Relaxed surfaces of Ca2ScS3 (P-3m1)

Miller indices refer to the conventional cell with roughly a = 3.9 Å, c = 9.5 Å. A slab's termination, or an adsorbate's site, needn't be the most stable one. Unless it was free, the lattice is the bulk crystal's, which may come from another functional.

A (10-12) slab (10 Ca, 15 S and 5 Sc atoms), relaxed in r2SCAN:
30
Lattice="3.8738 0 0 0 11.7557 0 0 0 26.2152" pbc="T T F"
S 0 3.998 7.441
S 0 11.608 7.499
Ca 1.937 1.973 7.55
S 0 8.029 7.646
Ca 1.937 6.008 7.657
Sc 1.937 9.786 7.898
Ca 0 0.048 10.333
S 1.937 2.065 10.289
Ca 0 4.076 10.318
S 1.937 6.1 10.429
Sc 0 7.941 10.351
S 1.937 9.764 10.384
S 0 0.134 13.108
Ca 1.937 2.153 13.085
Sc 1.937 6.011 13.108
S 0 7.835 13.06
Ca 1.937 9.87 13.13
S 0 4.188 13.155
S 1.937 2.258 15.831
S 1.937 5.923 15.786
Ca 0 0.219 15.882
Sc 0 4.082 15.864
Ca 0 7.947 15.897
S 1.937 9.958 15.926
Sc 1.937 2.237 18.317
S 0 3.993 18.57
Ca 1.937 6.014 18.558
S 0 0.414 18.716
Ca 1.937 10.05 18.665
S 0 8.025 18.774

A (10-13) slab (10 Ca, 15 S and 5 Sc atoms), relaxed in r2SCAN with the first 11 atoms held:
30
Lattice="3.8738 0 0 1.9369 13.9452 0 0 0 26.1744" pbc="T T F"
S 1.937 4.868 11.147
Sc 3.874 6.682 11.422
S 1.937 8.495 11.698
Ca 3.874 10.483 12.154
S 1.937 12.444 12.583
Ca 1.937 0.459 13.013
S 3.874 2.447 13.469
Sc 1.937 4.26 13.745
S 3.874 6.074 14.02
Ca 1.937 8.061 14.477
S 3.874 10.022 14.906
Ca 1.937 1.612 7.502
S 3.874 3.519 7.853
Ca 1.937 5.408 8.437
S 3.874 7.348 8.762
Sc 1.937 9.017 9.298
S 3.874 10.827 9.35
Ca 1.937 12.834 9.761
S 1.937 0.919 10.182
Ca 3.874 2.904 10.655
Ca 1.937 11.97 15.31
S 1.937 0.062 15.696
Sc 3.874 1.921 16.104
S 1.937 3.698 16.345
Ca 3.874 5.644 16.786
S 1.937 7.574 17.322
Ca 3.874 9.548 17.634
S 1.937 11.598 18.108
Sc 3.874 13.526 18.138
S 3.874 1.124 18.55
